Relaxed surfaces of LuMg2SbO6 (R-3)

Miller indices refer to the conventional cell with roughly a = 5.3 Å, c = 15.1 Å. A slab's termination, or an adsorbate's site, needn't be the most stable one. Unless it was free, the lattice is the bulk crystal's, which may come from another functional.

A (2-1-16) slab (6 Lu, 12 Mg, 36 O and 6 Sb atoms), relaxed in r2SCAN:
60
Lattice="7.9226 0 0 -3.4659 8.3883 0 0 0 24.9781" pbc="T T F"
O 0.967 5.211 7.626
Mg 1.883 0.708 7.683
O 2.365 2.755 7.726
O 0.142 8.157 7.809
O -1.431 4.102 7.861
O 0.013 1.563 7.997
Mg -0.82 6.249 8.008
O -2.475 7.288 8.013
Sb 0.43 3.424 8.065
Lu 4.444 3.47 8.15
Mg 1.87 5.722 9.379
O 4.556 1.932 9.51
O 2.348 7.649 9.64
Lu 4.49 8.225 9.594
O 3.545 4.594 9.653
Sb 0.481 8.372 9.698
O 2.1 0.741 9.899
O 0.804 3.703 9.951
O -0.06 6.461 9.951
Mg 2.458 2.635 10.203
Mg 5.404 2.214 11.306
O 4.528 6.783 11.313
O 7.074 1.106 11.433
O 5.789 4.191 11.477
O 4.336 0.301 11.644
Sb 3.93 4.918 11.637
Lu -0.038 4.995 11.579
O 2.084 5.639 11.658
Mg 2.581 7.614 11.813
O 3.388 3.018 11.894
O 0.078 3.324 13.084
Mg -2.581 7.116 13.165
O 1.382 0.704 13.32
Sb -0.464 1.425 13.341
O -0.87 6.041 13.334
Lu 3.504 1.347 13.399
O 5.599 2.151 13.501
O 4.314 5.236 13.545
Mg 5.984 4.129 13.672
O 3.394 7.947 13.665
Mg 1.008 3.708 14.775
O 2.662 2.639 15.027
O 0.06 8.27 15.027
O 1.366 5.601 15.08
O -0.079 1.748 15.325
Sb -0.481 6.359 15.281
O -2.348 7.081 15.338
Lu 3.432 6.505 15.384
O -1.09 4.41 15.468
Mg 1.596 0.62 15.599
Lu -0.978 2.873 16.828
Sb 3.036 2.918 16.913
Mg 4.286 0.093 16.971
O 3.453 4.78 16.981
O 2.475 7.442 16.965
O 4.897 2.24 17.117
O -0.142 6.573 17.169
O 1.101 3.587 17.252
Mg 1.583 5.634 17.295
O 2.499 1.132 17.352

A (01-12) slab (3 Lu, 6 Mg, 18 O and 3 Sb atoms), relaxed in r2SCAN:
30
Lattice="5.2401 0 0 0 5.9421 0 0 0 26.7674" pbc="T T F"
O 1.812 4.004 7.637
Mg 0.031 4.485 8.065
O 3.84 5.729 8.711
O 4.294 3.129 9.07
Sb 2.637 4.24 9.342
Lu 5.17 1.224 9.669
O 1.013 5.294 9.883
O 1.613 2.631 10.137
Mg 0.023 3.882 10.957
O 3.337 4.405 11.283
O 4.475 1.77 11.566
Mg 2.595 2.431 11.855
O 0.952 3.601 12.723
O 1.672 0.987 12.962
Sb 0 1.981 13.384
Lu 2.62 4.953 13.384
O 3.568 2.976 13.805
O 4.288 0.362 14.044
Mg 2.646 1.532 14.912
O 0.765 2.193 15.202
O 1.903 5.5 15.484
Mg 5.217 0.081 15.811
O 3.627 1.332 16.631
O 4.227 4.611 16.884
Lu 0.07 2.739 17.099
Sb 2.603 5.665 17.425
O 0.946 0.834 17.698
O 1.4 4.176 18.056
Mg 5.209 5.42 18.702
O 3.428 5.901 19.131

A (10-14) slab (4 Lu, 8 Mg, 24 O and 4 Sb atoms), relaxed in r2SCAN:
40
Lattice="5.2401 0 0 0 7.9226 0 0 0 26.475" pbc="T T F"
O 4.524 6.251 7.816
O 1.032 1.843 8.002
Mg 0.182 7.822 8.265
Lu 2.94 5.553 8.768
O 3.323 3.262 8.944
O 2.015 7.494 8.885
Sb 2.562 1.42 9.088
Mg 0.009 2.933 9.378
O 4.357 0.916 9.674
O 1.009 4.538 10.061
O 1.719 1.844 10.758
O 3.578 5.537 10.841
Mg 2.618 3.623 11.083
O 4.508 3.108 11.578
Sb 0.028 4.956 11.73
Lu 5.2 1.03 11.835
O 0.702 6.825 11.931
Mg 2.617 6.396 12.426
O 1.697 4.405 12.68
O 3.576 0.135 13.03
O 4.285 5.312 13.445
O 0.924 1.043 13.795
Mg 0.003 6.974 14.049
O 1.918 6.545 14.544
Lu 2.66 4.418 14.64
Sb 2.592 0.491 14.745
O 3.352 2.339 14.896
Mg 0.002 1.824 15.392
O 4.282 7.833 15.634
O 0.901 3.604 15.717
O 1.612 0.909 16.414
O 3.503 4.531 16.801
Mg 2.611 2.514 17.097
Sb 0.058 4.027 17.387
O 4.537 2.185 17.531
O 0.605 5.876 17.59
Lu 4.92 7.817 17.707
Mg 2.438 5.548 18.21
O 1.588 3.604 18.473
O 3.336 7.119 18.659

A (11-20) slab (4 Lu, 8 Mg, 24 O and 4 Sb atoms), relaxed in r2SCAN:
40
Lattice="5.9421 0 0 1.321 7.8117 0 0 0 25.0333" pbc="T T F"
O 1.402 0.636 7.618
O 5.496 3.539 7.789
O 4.171 5.924 7.948
Mg 0.762 2.259 8.477
Mg 6.07 5.331 8.489
Sb 4.101 7.712 8.662
Lu 3.719 3.847 8.778
O 3.167 1.789 9.283
O 1.615 4.348 9.453
O 5.878 7.17 9.478
O 4.924 4.527 10.376
O 3.235 7.353 10.375
O 0.528 2.039 10.49
Lu 5.866 0.028 11.221
Mg 2.522 1.492 11.193
Sb 0.702 3.913 11.168
Mg 4.685 6.287 11.26
O 6.744 5.776 11.875
O 2.331 3.265 12.122
O 3.905 0.406 12.154
O 1.3 0.64 12.912
O 5.669 3.5 12.88
O 4.151 5.942 13.158
Mg 1.11 2.414 13.841
Lu 3.707 3.878 13.812
Mg 6.21 5.43 13.774
Sb 4.251 7.805 13.865
O 3.103 1.867 14.544
O 1.718 4.364 14.658
O 5.971 7.19 14.658
O 5.017 4.548 15.555
O 3.337 7.37 15.581
O 0.464 2.117 15.75
Lu 5.855 0.059 16.256
Sb 0.852 4.005 16.371
Mg 4.825 6.387 16.544
Mg 2.869 1.647 16.556
O 6.723 5.793 17.085
O 4.078 0.366 17.244
O 2.229 3.27 17.416
